Relaxed point defects in MgCd2Se2S (Cmc21)

Each is one defect in a periodic cell, named by the atoms that it adds and removes. Nearby atoms may have rearranged, and its site needn't be the most stable one. Unless it was free, the lattice is the bulk crystal's, which may come from another functional.

One S vacancy (Cd16Mg8S7Se16, charge +2), relaxed in r2SCAN+rVV10:
47
Lattice="0 -7.286 6.8435 0 -7.286 -6.8435 12.6791 0 0" pbc="T T T"
S 6.339 -9.808 -4.432
Se 4.323 -6.098 -4.387
Se 8.354 -6.098 -4.389
Se 2.078 -9.631 -4.337
Se 10.601 -9.632 -4.334
Cd 4.353 -8.579 -3.481
Cd 8.325 -8.579 -3.484
Mg 6.338 -4.811 -3.48
Cd 2.551 -4.612 -3.306
Cd 10.125 -4.618 -3.301
Mg 0 -8.976 -3.174
S 6.34 -12.028 -0.991
S 6.339 -4.749 -1.049
S 0.001 -1.196 -1.005
Se 2.106 -12.135 -0.925
Se 10.576 -12.138 -0.92
Se 4.335 -8.529 -0.87
Se 8.345 -8.532 -0.873
S -0.001 -8.404 -0.883
Se 4.317 -1.287 -0.918
Se 8.365 -1.287 -0.924
Mg 0.003 -13.419 -0.807
Se 2.036 -4.928 -0.81
Se 10.64 -4.924 -0.806
Cd 4.342 -13.346 -0.201
Cd 8.338 -13.348 -0.204
Cd 2.096 -9.634 -0.113
Cd 10.583 -9.635 -0.11
Cd 4.365 -6.019 -0.11
Cd 8.313 -6.022 -0.112
Cd 2.074 -2.369 -0.133
Cd 10.606 -2.365 -0.131
Mg 6.339 -9.827 0.02
Mg 6.341 -2.549 -0.019
Mg 12.677 -6.177 0.084
S 6.341 -9.854 2.442
Se 2.066 -9.606 2.516
Se 10.62 -9.614 2.52
S 0 -6.153 2.545
Se 4.357 -6.013 2.516
Se 8.323 -6.014 2.514
Cd 2.128 -4.893 3.238
Cd 10.55 -4.894 3.242
Cd 4.372 -8.506 3.287
Cd 8.315 -8.508 3.282
Mg 0.001 -8.447 3.408
Mg 6.339 -4.713 3.431

One S vacancy (Cd16Mg8S7Se16, charge -2), relaxed in r2SCAN+rVV10:
47
Lattice="0 -7.286 6.8435 0 -7.286 -6.8435 12.6791 0 0" pbc="T T T"
S 6.32 -9.829 -4.393
Se 1.876 -9.452 -4.382
Se 4.267 -5.966 -4.268
Se 8.402 -5.953 -4.277
Cd 1.46 -5.331 -4.347
Se 10.638 -9.599 -4.218
Cd 4.247 -8.51 -3.619
Cd 8.335 -8.468 -3.525
Cd 11.085 -5.589 -3.394
Mg 6.335 -4.75 -3.426
Mg 12.515 -8.032 -3.335
Se 1.938 -4.907 -1.17
Se 2.174 -12.102 -1.068
S 6.373 -12.03 -0.987
S 6.335 -4.755 -0.968
Se 4.324 -8.531 -0.935
S 0.012 -8.387 -0.897
Se 4.287 -1.256 -0.901
Se 8.362 -1.231 -0.867
Se 10.752 -12.21 -0.831
Se 8.419 -8.548 -0.839
Se 10.596 -4.813 -0.75
Cd 4.167 -5.957 -0.26
Cd 1.979 -2.448 -0.214
Cd 4.332 -13.299 -0.057
Cd 8.429 -13.27 -0.067
Cd 2.064 -9.637 -0.06
Mg 6.348 -9.793 0.001
Cd 10.69 -9.69 0.034
Mg 12.671 -6.103 -0.005
Cd 8.379 -6.006 -0.036
Mg 6.329 -2.52 -0.001
Cd 10.651 -2.303 -0.034
Mg 0.243 -13.373 0.055
S 6.347 -9.785 2.447
S 0.035 -6.169 2.447
Se 4.286 -6.007 2.426
Se 2.024 -9.79 2.571
Se 8.415 -6.077 2.631
Se 10.717 -9.95 2.668
Cd 2.053 -4.732 3.155
Cd 8.504 -8.671 3.307
Cd 4.237 -8.551 3.262
Cd 10.696 -4.867 3.327
Mg 12.674 -8.444 3.393
Mg 6.33 -4.795 3.41
S 12.665 -8.308 5.865

One S vacancy (Cd16Mg8S7Se16, charge -1, atomic moments summing to 0.4 μB), relaxed in r2SCAN+rVV10:
47
Lattice="0 -7.286 6.8435 0 -7.286 -6.8435 12.6791 0 0" pbc="T T T"
S 6.319 -9.829 -4.402
Se 1.913 -9.51 -4.362
Se 10.653 -9.589 -4.269
Se 4.214 -5.96 -4.275
Se 8.453 -5.968 -4.267
Cd 1.467 -5.248 -4.035
Cd 4.264 -8.506 -3.605
Cd 11.105 -5.349 -3.557
Cd 8.338 -8.497 -3.542
Mg 12.581 -8.122 -3.384
Mg 6.334 -4.769 -3.436
Se 1.963 -4.913 -1.144
Se 2.122 -12.12 -0.961
S 6.37 -12.053 -0.987
S 6.338 -4.767 -0.98
Se 8.404 -8.555 -0.865
Se 4.317 -8.538 -0.926
S -0.001 -8.353 -0.949
Se 10.638 -4.866 -0.868
Se 4.29 -1.264 -0.908
Se 8.375 -1.249 -0.881
S 12.677 -1.022 -0.938
Se 10.729 -12.197 -0.817
Cd 4.203 -5.976 -0.223
Cd 2.003 -2.442 -0.198
Cd 4.334 -13.315 -0.066
Cd 8.415 -13.298 -0.063
Cd 2.046 -9.609 -0.077
Cd 8.397 -6.009 -0.089
Cd 10.655 -2.359 -0.094
Mg 6.345 -9.813 -0.007
Cd 10.676 -9.658 -0.014
Mg 0.01 -6.103 0.019
Mg 6.334 -2.531 -0.012
Mg 0.168 -13.373 0.093
S 6.342 -9.807 2.438
S 0.02 -6.156 2.464
Se 4.269 -6.025 2.46
Se 10.71 -9.879 2.631
Se 1.989 -9.784 2.561
Se 8.424 -6.055 2.582
Cd 2.044 -4.782 3.24
Cd 4.24 -8.584 3.263
Cd 8.462 -8.639 3.295
Cd 10.682 -4.853 3.345
Mg 12.674 -8.415 3.431
Mg 6.332 -4.798 3.405

One Se vacancy (Cd16Mg8S8Se15, charge +2), relaxed in r2SCAN+rVV10:
47
Lattice="0 -7.286 6.8435 0 -7.286 -6.8435 12.6791 0 0" pbc="T T T"
S 12.63 -6.21 -4.456
S 6.356 -9.823 -4.389
Se 2.031 -9.701 -4.266
Se 10.631 -9.666 -4.284
Se 4.338 -6.068 -4.304
Se 8.361 -6.031 -4.326
Cd 2.045 -4.918 -4.259
Cd 10.608 -4.879 -3.636
Cd 4.328 -8.596 -3.548
Cd 8.373 -8.536 -3.531
Mg 6.357 -4.734 -3.46
Mg 12.659 -8.414 -3.423
S 6.368 -12.048 -1.007
S 0.003 -8.433 -0.991
Se 10.738 -4.826 -0.974
S 6.377 -4.72 -1.018
S 12.619 -1.118 -0.975
Se 10.575 -12.192 -0.918
Se 4.276 -8.607 -0.901
Se 8.355 -8.494 -0.893
Se 4.35 -1.286 -0.909
Se 8.36 -1.277 -0.938
Se 2.046 -12.217 -0.812
Cd 10.582 -9.698 -0.172
Cd 8.472 -5.951 -0.206
Cd 8.353 -13.356 -0.118
Mg 12.575 -13.436 -0.061
Cd 4.394 -13.32 -0.139
Cd 2.008 -9.659 -0.054
Cd 10.576 -2.351 -0.05
Mg 6.367 -9.842 -0.024
Mg 6.379 -2.53 0.043
Cd 4.834 -6.303 0.063
Cd 2.053 -1.818 0.07
Mg 12.202 -6.446 0.201
S 6.349 -9.808 2.407
Se 8.362 -6.031 2.443
Se 10.643 -9.648 2.477
S 12.66 -6.176 2.51
Se 2.046 -9.635 2.602
Se 4.285 -6.01 2.569
Cd 4.358 -8.557 3.286
Cd 8.384 -8.538 3.261
Cd 10.572 -4.896 3.302
Mg 12.636 -8.429 3.444
Cd 2.011 -4.933 3.362
Mg 6.377 -4.76 3.414

One Se vacancy (Cd16Mg8S8Se15, charge -2), relaxed in r2SCAN+rVV10:
47
Lattice="0 -7.286 6.8435 0 -7.286 -6.8435 12.6791 0 0" pbc="T T T"
Se 4.443 -6.06 -4.481
Se 8.461 -6.003 -4.351
Se 2.074 -9.626 -4.322
Se 10.715 -9.627 -4.266
S 0.194 -6.075 -4.259
Cd 8.384 -8.554 -3.586
Cd 4.325 -8.53 -3.535
Cd 10.742 -4.905 -3.531
Mg 6.38 -4.752 -3.476
Mg 0.114 -8.337 -3.348
Cd 2.339 -4.992 -2.971
S 6.315 -12.059 -1.104
S 6.293 -4.743 -1.038
Se 2.099 -12.189 -0.894
Se 8.395 -8.581 -0.912
Se 4.331 -8.483 -0.875
S 0.116 -8.2 -0.885
Se 10.544 -4.914 -0.871
Se 4.052 -1.47 -0.942
Se 8.337 -1.231 -0.884
S 12.662 -1.074 -0.923
Se 10.733 -12.127 -0.814
Cd 3.817 -5.743 -0.762
Cd 4.34 -13.53 -0.25
Cd 8.391 -13.24 -0.183
Cd 2.105 -9.667 -0.061
Cd 10.75 -9.543 -0.114
Cd 8.263 -6.039 -0.135
Mg 6.217 -2.493 -0.098
Cd 10.642 -2.36 -0.119
Mg 6.313 -9.839 -0.047
Cd 1.375 -3.334 -0.049
Mg 0.112 -13.456 0.115
Mg 0.1 -5.856 0.063
Se 4.228 -6.02 2.202
S 6.33 -9.788 2.401
S 6.359 -2.533 2.371
S 0.024 -6.198 2.505
Se 8.397 -5.999 2.538
Se 2.025 -9.831 2.605
Se 10.664 -9.64 2.551
Cd 4.231 -8.475 3.275
Cd 8.369 -8.544 3.295
Cd 2.1 -4.862 3.294
Mg 6.231 -4.8 3.274
Cd 10.696 -4.891 3.355
Mg 0.062 -8.425 3.5

One Se vacancy (Cd16Mg8S8Se15, charge +1, atomic moments summing to 0.3 μB), relaxed in r2SCAN+rVV10:
47
Lattice="0 -7.286 6.8435 0 -7.286 -6.8435 12.6791 0 0" pbc="T T T"
S 6.339 -9.818 -4.412
S 12.653 -6.194 -4.398
Se 2.026 -9.718 -4.33
Se 10.636 -9.669 -4.292
Se 4.339 -6.069 -4.293
Se 8.365 -6.022 -4.323
Cd 2.06 -4.907 -3.97
Cd 10.615 -4.87 -3.596
Cd 4.293 -8.61 -3.541
Cd 8.366 -8.547 -3.542
Mg 0.008 -8.425 -3.421
Mg 6.349 -4.731 -3.425
S 6.334 -12.023 -1.001
S 0.036 -8.367 -0.979
S 6.34 -4.743 -0.992
S 0.042 -1.181 -0.961
Se 10.647 -12.204 -0.889
Se 4.259 -8.48 -0.889
Se 8.372 -8.514 -0.9
Se 10.739 -4.85 -0.932
Se 4.279 -1.316 -0.892
Se 8.368 -1.265 -0.924
Se 2.048 -12.202 -0.794
Cd 10.626 -9.664 -0.171
Cd 8.442 -5.971 -0.183
Cd 4.351 -13.349 -0.138
Cd 8.359 -13.323 -0.13
Cd 2.037 -9.658 -0.088
Cd 4.294 -5.961 -0.111
Cd 2.059 -2.566 -0.148
Cd 10.625 -2.336 -0.086
Mg 12.661 -13.506 -0.017
Mg 6.326 -9.786 -0.025
Mg 6.342 -2.526 0
Mg 12.586 -6.227 0.092
S 6.338 -9.81 2.412
Se 10.644 -9.645 2.484
S 0.015 -6.164 2.487
Se 4.256 -6.002 2.53
Se 8.367 -6.02 2.474
Se 2.044 -9.631 2.585
Cd 4.351 -8.531 3.307
Cd 8.378 -8.537 3.265
Cd 10.602 -4.911 3.307
Cd 2.024 -4.903 3.404
Mg 6.34 -4.762 3.401
Mg 12.645 -8.411 3.456

One Se vacancy (Cd16Mg8S8Se15, charge -1, atomic moments summing to 0.5 μB), relaxed in r2SCAN+rVV10:
47
Lattice="0 -7.286 6.8435 0 -7.286 -6.8435 12.6791 0 0" pbc="T T T"
S 6.339 -9.807 -4.455
Se 2.035 -9.699 -4.417
Se 4.361 -6.05 -4.37
Se 10.683 -9.629 -4.279
Se 8.441 -5.988 -4.347
S 0.203 -6.093 -4.242
Cd 4.268 -8.578 -3.564
Cd 8.368 -8.531 -3.575
Cd 10.739 -4.905 -3.55
Mg 6.367 -4.744 -3.465
Mg 0.091 -8.376 -3.388
Cd 2.292 -4.949 -2.946
S 6.27 -12.049 -1.064
S 6.279 -4.753 -1.022
Se 2.066 -12.201 -0.882
Se 8.387 -8.569 -0.907
Se 4.26 -8.443 -0.901
S 0.106 -8.255 -0.922
Se 10.615 -4.884 -0.879
Se 4.08 -1.443 -0.917
S 0.057 -1.165 -0.929
Se 8.338 -1.22 -0.899
Se 10.742 -12.182 -0.83
Cd 3.839 -5.724 -0.593
Cd 1.786 -3.167 -0.256
Cd 4.293 -13.474 -0.163
Cd 8.375 -13.223 -0.181
Mg 6.277 -9.792 -0.057
Cd 10.728 -9.595 -0.131
Cd 8.303 -6.024 -0.138
Mg 6.253 -2.503 -0.076
Cd 10.633 -2.331 -0.121
Cd 2.082 -9.689 -0.043
Mg 0.089 -5.951 0.025
Mg 0.112 -13.517 0.128
Se 4.239 -6.016 2.23
S 6.312 -9.784 2.397
Se 10.661 -9.642 2.534
S 0.038 -6.179 2.458
Se 8.39 -5.99 2.532
Se 2.026 -9.817 2.624
Cd 4.243 -8.485 3.272
Cd 8.364 -8.54 3.274
Cd 2.1 -4.89 3.325
Cd 10.689 -4.889 3.338
Mg 6.246 -4.783 3.308
Mg 0.044 -8.412 3.473

One interstitial S atom (Cd16Mg8S9Se16, charge -2), loosely relaxed in r2SCAN+rVV10:
49
Lattice="0 -7.286 6.8435 0 -7.286 -6.8435 12.6791 0 0" pbc="T T T"
Se 4.228 -5.953 -4.483
Se 8.452 -5.961 -4.493
S 6.34 -9.754 -4.413
S -0.001 -6.242 -4.408
Se 2.131 -9.639 -4.347
Se 10.553 -9.643 -4.342
Mg 0.002 -8.512 -3.484
Cd 10.655 -4.954 -3.521
Cd 2.017 -4.948 -3.52
Cd 4.393 -8.418 -3.343
Cd 8.293 -8.425 -3.336
Mg 6.344 -4.928 -3.286
S 6.353 -7.117 -1.978
S 6.337 -11.908 -1.144
Se 1.899 -12.304 -1.039
Se 10.775 -12.33 -1.04
S 0.002 -8.428 -1.046
Se 2.105 -4.977 -0.877
Se 10.575 -4.971 -0.876
S 6.334 -4.198 -0.923
S 0 -1.271 -0.938
Se 3.95 -8.783 -0.707
Se 8.746 -8.789 -0.699
Cd 4.279 -13.103 -0.255
Cd 8.389 -13.115 -0.262
Cd 4.543 -6.062 -0.345
Cd 8.142 -6.059 -0.345
Mg 6.347 -9.59 -0.215
Cd 2.156 -2.429 -0.155
Cd 10.522 -2.423 -0.151
Mg 12.678 -6.213 -0.063
Mg 0.004 -13.63 0.005
Cd 1.791 -9.901 0.001
Cd 10.905 -9.925 -0.006
Mg 6.337 -2.083 0.052
S 6.34 -9.949 2.292
S 0.001 -6.189 2.377
Se 4.335 -6.072 2.372
Se 8.34 -6.07 2.369
Se 1.983 -9.691 2.628
Se 10.706 -9.699 2.625
Cd 8.311 -8.621 3.139
Cd 2.09 -4.905 3.142
Cd 10.588 -4.91 3.143
Cd 4.38 -8.617 3.155
Mg 6.336 -4.741 3.257
Mg 0 -8.365 3.484
Se 4.256 -8.353 5.823
Se 8.421 -8.363 5.81

One interstitial S atom (Cd16Mg8S9Se16, charge -1, atomic moments summing to 0.7 μB), loosely relaxed in r2SCAN+rVV10:
49
Lattice="0 -7.286 6.8435 0 -7.286 -6.8435 12.6791 0 0" pbc="T T T"
S 6.344 -9.802 -4.449
Se 2.09 -9.667 -4.369
Se 10.596 -9.669 -4.372
S 0.007 -6.208 -4.434
Se 4.262 -6.023 -4.416
Se 8.443 -6.017 -4.44
Mg 0.003 -8.469 -3.516
Cd 2.034 -4.946 -3.539
Cd 10.66 -4.94 -3.544
Cd 4.348 -8.525 -3.427
Cd 8.348 -8.52 -3.438
Mg 6.357 -4.982 -3.312
S 6.386 -7.402 -1.845
S 6.334 -11.866 -1.103
S 12.677 -8.357 -1.078
Se 1.957 -12.256 -0.994
Se 10.718 -12.265 -1.003
S 12.675 -1.202 -0.971
Se 4.271 -1.09 -1.009
Se 8.392 -1.099 -1.02
Se 2.084 -4.923 -0.897
Se 10.588 -4.922 -0.9
S 6.322 -4.351 -0.947
Se 3.917 -8.671 -0.76
Se 8.767 -8.685 -0.75
Cd 8.216 -6.014 -0.254
Cd 4.321 -13.135 -0.208
Cd 8.349 -13.139 -0.227
Mg 6.337 -9.524 -0.23
Cd 4.455 -6.028 -0.25
Cd 2.123 -2.384 -0.175
Cd 10.545 -2.379 -0.18
Mg 12.675 -6.151 -0.056
Mg -0.001 -13.56 -0.023
Cd 10.947 -9.851 -0.026
Cd 1.751 -9.833 -0.025
Mg 6.329 -2.19 0.006
S 6.336 -9.96 2.273
S 0.004 -6.19 2.382
Se 4.331 -6.077 2.433
Se 8.348 -6.072 2.425
Se 2.001 -9.694 2.59
Se 10.676 -9.687 2.585
Cd 4.39 -8.633 3.172
Cd 8.283 -8.628 3.158
Cd 2.075 -4.917 3.182
Cd 10.61 -4.92 3.174
Mg 6.338 -4.757 3.305
Mg 0 -8.38 3.45

One interstitial Se atom (Cd16Mg8S8Se17, charge -2), loosely relaxed in r2SCAN+rVV10:
49
Lattice="0 -7.286 6.8435 0 -7.286 -6.8435 12.6791 0 0" pbc="T T T"
Se 6.315 -7.432 -5.287
S 12.67 -6.152 -4.447
Se 2.085 -9.616 -4.283
Se 10.588 -9.616 -4.279
Se 3.871 -5.767 -4.084
Se 8.78 -5.775 -4.1
Cd 4.499 -8.585 -3.693
Cd 8.175 -8.566 -3.701
Mg 6.324 -5.049 -3.647
Mg 12.675 -8.361 -3.46
Cd 1.735 -4.631 -3.384
Cd 10.915 -4.641 -3.393
S 6.323 -4.667 -1.132
S 6.315 -12.132 -0.969
Se 4.316 -8.531 -1.004
Se 8.326 -8.525 -1.007
S 12.66 -8.367 -1.021
Se 4.236 -1.317 -1.034
Se 8.415 -1.318 -1.031
S 12.66 -1.049 -0.954
Se 2.085 -12.205 -0.924
Se 10.557 -12.2 -0.914
Se 1.958 -4.869 -0.757
Se 10.676 -4.874 -0.765
Cd 4.344 -5.97 -0.266
Cd 2.049 -9.663 -0.238
Cd 10.587 -9.655 -0.237
Cd 8.291 -5.971 -0.246
Mg 6.324 -9.864 -0.133
Cd 2.025 -2.32 -0.087
Cd 10.623 -2.33 -0.082
Mg 12.66 -13.356 -0.032
Cd 4.301 -13.39 0.115
Cd 8.331 -13.391 0.101
Mg 12.655 -6.195 0.094
Mg 6.326 -2.448 0.141
S 6.325 -9.993 2.307
Se 1.876 -9.525 2.414
Se 10.774 -9.526 2.417
Se 4.244 -6.253 2.408
Se 8.415 -6.263 2.419
S 12.663 -6.01 2.509
S 6.354 -3.15 2.508
Cd 4.275 -8.79 3.198
Cd 8.375 -8.8 3.2
Cd 2.159 -4.879 3.265
Cd 10.493 -4.876 3.274
Mg 12.664 -8.209 3.463
Mg 6.327 -5.253 3.496

One interstitial Se atom (Cd16Mg8S8Se17, charge -1, atomic moments summing to 0.7 μB), loosely relaxed in r2SCAN+rVV10:
49
Lattice="0 -7.286 6.8435 0 -7.286 -6.8435 12.6791 0 0" pbc="T T T"
Se 6.303 -7.23 -5.201
S 12.668 -6.212 -4.47
Se 2.068 -9.646 -4.304
Se 10.589 -9.646 -4.295
Se 3.885 -5.867 -4.155
Se 8.771 -5.877 -4.142
Cd 4.443 -8.611 -3.631
Cd 8.212 -8.598 -3.634
Mg 6.329 -5.012 -3.604
Mg 12.668 -8.411 -3.448
Cd 1.719 -4.715 -3.418
Cd 10.931 -4.722 -3.412
S 6.322 -4.657 -1.116
S 6.324 -12.092 -0.988
Se 4.317 -8.523 -0.964
Se 8.334 -8.525 -0.965
S 12.663 -8.377 -1.013
Se 4.245 -1.281 -0.984
Se 8.397 -1.277 -0.97
S 12.66 -1.078 -0.983
Se 2.045 -12.182 -0.945
Se 10.595 -12.184 -0.935
Se 1.985 -4.88 -0.805
Se 10.66 -4.879 -0.798
Cd 2.047 -9.653 -0.211
Cd 10.601 -9.653 -0.205
Cd 4.355 -5.97 -0.231
Cd 8.289 -5.972 -0.233
Mg 12.662 -13.396 -0.058
Mg 6.326 -9.846 -0.093
Cd 2.017 -2.337 -0.104
Cd 10.627 -2.338 -0.094
Cd 4.268 -13.325 -0.005
Cd 8.371 -13.323 0.016
Mg 12.661 -6.188 0.054
Mg 6.318 -2.413 0.119
S 6.329 -9.983 2.346
Se 1.931 -9.588 2.447
Se 4.256 -6.214 2.433
Se 8.404 -6.221 2.431
Se 10.721 -9.592 2.454
S 12.665 -6.079 2.472
S 6.337 -3.023 2.5
Cd 4.3 -8.739 3.232
Cd 8.356 -8.74 3.243
Cd 2.115 -4.9 3.248
Cd 10.536 -4.901 3.256
Mg 12.664 -8.284 3.432
Mg 6.332 -5.163 3.468

S in place of one Mg atom (Cd16Mg7S9Se16, charge -2), loosely relaxed in r2SCAN+rVV10:
48
Lattice="0 -7.286 6.8435 0 -7.286 -6.8435 12.6791 0 0" pbc="T T T"
S 6.35 -9.761 -4.382
S 0.008 -6.056 -4.436
Se 10.678 -9.595 -4.298
Se 4.279 -5.914 -4.303
Se 8.396 -5.935 -4.318
Se 2.069 -9.606 -4.198
Cd 8.413 -8.46 -3.564
Cd 4.336 -8.425 -3.524
Cd 1.938 -4.771 -3.545
Cd 10.734 -4.845 -3.508
Mg 0.012 -8.211 -3.439
Mg 6.343 -4.719 -3.417
S 0.253 -2.271 -1.27
S 6.33 -12.02 -0.96
S 0.011 -8.34 -0.993
S 6.321 -4.74 -0.967
Se 10.734 -12.19 -0.866
Se 4.339 -8.582 -0.879
Se 8.377 -8.55 -0.905
Se 2.146 -5.008 -0.885
Se 4.357 -1.159 -0.872
Se 8.23 -1.182 -0.893
Se 1.849 -12.271 -0.798
Se 10.535 -4.843 -0.848
Cd 8.461 -13.198 -0.158
Cd 2.026 -9.751 -0.2
Cd 10.684 -9.694 -0.173
Cd 4.181 -13.151 -0.133
Cd 4.356 -6.096 -0.057
Mg 12.651 -6.081 -0.058
Cd 8.356 -6.041 -0.11
Cd 10.515 -2.218 -0.082
Mg 6.366 -9.811 0.021
Mg 6.304 -2.514 0.024
Cd 2.322 -2.488 0.06
Se 2.015 -9.529 2.448
S 0.014 -6.054 2.368
S 6.334 -9.763 2.461
Se 10.621 -9.598 2.487
Se 8.373 -5.957 2.546
Se 4.303 -5.959 2.585
Cd 4.262 -8.517 3.31
Cd 8.399 -8.493 3.312
Cd 10.666 -4.848 3.377
Mg 12.602 -8.253 3.463
Cd 2.012 -4.868 3.461
Mg 6.345 -4.704 3.454
S 12.024 -7.574 5.78

S in place of one Mg atom (Cd16Mg7S9Se16, charge -1, atomic moments summing to 0.6 μB), loosely relaxed in r2SCAN+rVV10:
48
Lattice="0 -7.286 6.8435 0 -7.286 -6.8435 12.6791 0 0" pbc="T T T"
S 0.002 -6.072 -4.482
S 6.334 -9.757 -4.395
Se 4.285 -5.93 -4.305
Se 8.383 -5.927 -4.317
Se 2.046 -9.587 -4.229
Se 10.633 -9.581 -4.242
Cd 1.941 -4.822 -3.596
Cd 10.732 -4.829 -3.609
Cd 4.317 -8.444 -3.518
Cd 8.357 -8.442 -3.54
Mg -0.001 -8.212 -3.454
Mg 6.335 -4.714 -3.409
S 0.009 -2 -1.115
S 6.325 -12.064 -0.963
S 12.674 -8.376 -1.01
S 6.327 -4.731 -0.961
Se 10.727 -12.189 -0.857
Se 4.302 -8.589 -0.867
Se 8.35 -8.582 -0.886
Se 2.107 -4.987 -0.929
Se 10.554 -5.004 -0.939
Se 4.312 -1.216 -0.883
Se 8.374 -1.224 -0.881
Se 1.911 -12.217 -0.847
Cd 4.2 -13.23 -0.124
Cd 8.453 -13.233 -0.137
Cd 1.988 -9.702 -0.126
Cd 10.663 -9.675 -0.132
Cd 4.339 -6.076 -0.085
Cd 8.313 -6.076 -0.088
Mg 12.672 -6.141 -0.075
Mg 6.332 -9.846 0.021
Cd 2.251 -2.55 0.038
Cd 10.44 -2.57 0.024
Mg 6.338 -2.488 0.006
S 12.674 -5.998 2.331
S 6.332 -9.764 2.464
Se 1.995 -9.541 2.525
Se 10.662 -9.547 2.523
Se 4.298 -5.961 2.559
Se 8.368 -5.964 2.555
Cd 4.273 -8.507 3.296
Cd 8.388 -8.508 3.301
Mg 12.659 -8.172 3.448
Cd 2.023 -4.841 3.391
Cd 10.644 -4.836 3.379
Mg 6.334 -4.7 3.448
S 12.61 -7.195 5.808

S in place of one Cd atom (Cd15Mg8S9Se16, charge +2), loosely relaxed in r2SCAN+rVV10:
48
Lattice="0 -7.286 6.8435 0 -7.286 -6.8435 12.6791 0 0" pbc="T T T"
S 6.276 -9.764 -4.364
Se 1.996 -9.716 -4.38
S 12.581 -6.217 -4.375
Se 8.256 -6.068 -4.372
Se 10.639 -9.704 -4.336
Se 4.233 -5.886 -4.189
Cd 8.387 -8.578 -3.552
Cd 10.532 -4.954 -3.589
Cd 4.207 -8.611 -3.498
S 2.173 -4.785 -3.482
Mg 12.65 -8.447 -3.428
Mg 6.43 -4.642 -3.356
Se 2.165 -4.815 -1.167
Se 10.634 -12.208 -0.954
S 6.308 -12.036 -0.989
S 0.038 -8.457 -0.98
S 12.643 -1.12 -1.02
Se 1.972 -12.264 -0.863
Se 4.253 -8.582 -0.857
Se 8.374 -8.534 -0.915
Se 10.651 -4.899 -0.941
S 6.382 -4.718 -0.947
Se 8.372 -1.265 -0.925
Se 4.345 -1.2 -0.813
Cd 8.372 -13.311 -0.184
Cd 2.015 -9.769 -0.152
Cd 10.616 -9.696 -0.177
Cd 2.033 -2.212 -0.158
Cd 4.28 -13.227 -0.123
Mg 12.625 -6.218 -0.112
Cd 4.458 -6.086 -0.142
Cd 8.422 -6.035 -0.105
Cd 10.608 -2.392 -0.128
Mg 12.581 -13.493 0.043
Mg 6.366 -9.809 -0.026
Mg 6.38 -2.502 0.055
S 0.063 -6.25 2.329
S 6.377 -9.775 2.415
Se 10.649 -9.72 2.471
Se 4.236 -6.008 2.481
Se 8.353 -5.998 2.529
Se 2.205 -9.846 2.675
Cd 10.675 -4.958 3.238
Cd 8.441 -8.519 3.276
Cd 1.979 -4.925 3.343
Cd 4.521 -8.436 3.413
Mg 12.598 -8.436 3.411
Mg 6.307 -4.737 3.408

Se in place of one Mg atom (Cd16Mg7S8Se17, charge +2), relaxed in r2SCAN+rVV10:
48
Lattice="0 -7.286 6.8435 0 -7.286 -6.8435 12.6791 0 0" pbc="T T T"
S 6.341 -9.802 -4.416
S 0.001 -6.089 -4.361
Se 2.048 -9.627 -4.293
Se 10.634 -9.629 -4.287
Se 4.314 -6.023 -4.31
Se 8.37 -6.019 -4.309
Cd 4.339 -8.541 -3.526
Cd 8.343 -8.539 -3.531
Cd 2.126 -4.845 -3.518
Cd 10.559 -4.847 -3.508
Mg 0.001 -8.408 -3.439
Mg 6.34 -4.742 -3.405
S 6.337 -12.037 -0.983
S 0.002 -8.363 -1.011
S 6.338 -4.779 -0.974
S -0.001 -1.119 -0.969
Se 2.006 -12.172 -0.931
Se 10.668 -12.169 -0.926
Se 4.299 -8.578 -0.885
Se 8.38 -8.579 -0.89
Se 2.038 -4.895 -0.892
Se 10.64 -4.893 -0.881
Se 4.318 -1.262 -0.917
Se 8.364 -1.26 -0.919
Cd 4.372 -13.365 -0.084
Cd 8.3 -13.364 -0.082
Cd 2.016 -9.555 -0.072
Cd 10.665 -9.544 -0.069
Cd 4.311 -6.039 -0.118
Cd 8.366 -6.041 -0.124
Cd 2.137 -2.407 -0.072
Cd 10.545 -2.402 -0.068
Se 12.671 -13.439 -0.04
Mg 6.339 -9.823 0.028
Mg 0.001 -6.144 -0.02
Mg 6.341 -2.55 -0.004
S 0 -6.157 2.421
S 6.341 -9.815 2.45
Se 2.039 -9.636 2.547
Se 10.642 -9.64 2.55
Se 4.315 -6.009 2.538
Se 8.363 -6.01 2.533
Cd 2.046 -4.888 3.148
Cd 10.631 -4.891 3.149
Cd 4.329 -8.531 3.28
Cd 8.354 -8.531 3.277
Mg 0 -8.375 3.365
Mg 6.34 -4.726 3.42

Se in place of one Mg atom (Cd16Mg7S8Se17, charge -2), relaxed in r2SCAN+rVV10:
48
Lattice="0 -7.286 6.8435 0 -7.286 -6.8435 12.6791 0 0" pbc="T T T"
Se 0 -7.198 -5.961
S 6.341 -9.78 -4.442
Se 4.306 -5.993 -4.361
Se 8.375 -5.992 -4.363
Se 10.573 -9.771 -4.253
Se 2.112 -9.771 -4.247
S 0.003 -5.962 -3.957
Cd 4.303 -8.509 -3.564
Cd 8.384 -8.51 -3.572
Mg 0.002 -8.406 -3.617
Cd 2.145 -4.722 -3.49
Cd 10.54 -4.721 -3.502
Mg 6.341 -4.766 -3.448
S 0.001 -1.56 -1.332
S 12.675 -8.396 -1.104
S 6.337 -12.011 -0.991
S 6.335 -4.717 -1.006
Se 1.885 -12.262 -0.869
Se 10.787 -12.255 -0.861
Se 4.335 -8.511 -0.916
Se 8.335 -8.507 -0.924
Se 10.579 -4.839 -0.853
Se 4.306 -1.202 -0.895
Se 8.369 -1.2 -0.897
Se 2.097 -4.842 -0.845
Cd 2.035 -9.744 -0.355
Cd 10.633 -9.736 -0.355
Cd 4.192 -13.186 -0.206
Cd 8.481 -13.185 -0.208
Mg 12.675 -6.154 -0.147
Cd 4.309 -6.004 -0.111
Cd 8.368 -6.001 -0.12
Mg 6.337 -9.794 -0.012
Mg 6.337 -2.479 -0.038
Cd 2.015 -2.245 -0.032
Cd 10.66 -2.244 -0.04
Se 2.105 -9.585 2.335
Se 10.574 -9.58 2.335
S 12.677 -6.14 2.312
S 6.342 -9.814 2.433
Se 4.344 -6.011 2.534
Se 8.337 -6.005 2.527
Mg 0.001 -8.397 3.189
Cd 4.305 -8.53 3.3
Cd 8.375 -8.523 3.299
Cd 2.035 -4.991 3.394
Cd 10.643 -4.989 3.402
Mg 6.339 -4.704 3.422
